Relaxed crystal structures

InAlAs2 (P-4m2), relaxed in HSE06+D3:
{"group": "P-4m2", "cell": {"a": 4.108, "c": 5.813}, "sites": [["In", "1a", 0, 0, 0], ["Al", "1c", 0.5, 0.5, 0.5], ["As", "2g", 0, 0.5, 0.2713]]}

KInO2 (R-3m), relaxed in HSE06+D3:
{"group": "R-3m", "cell": {"a": 3.273, "c": 18.062}, "sites": [["K", "3a", 0, 0, 0], ["In", "3b", 0, 0, 0.5], ["O", "6c", 0, 0, 0.2291]]}

LiInO2 (I41/amd), relaxed in HSE06+D3:
{"group": "I4_1/amd", "origin": 2, "cell": {"a": 4.286, "c": 9.082}, "sites": [["Li", "4a", 0, 0.75, 0.125], ["In", "4b", 0, 0.25, 0.375], ["O", "8e", 0, 0.25, 0.1371]]}

NaInO2 (R-3m), relaxed in HSE06+D3:
{"group": "R-3m", "cell": {"a": 3.206, "c": 16.05}, "sites": [["Na", "3a", 0, 0, 0], ["In", "3b", 0, 0, 0.5], ["O", "6c", 0, 0, 0.2387]]}
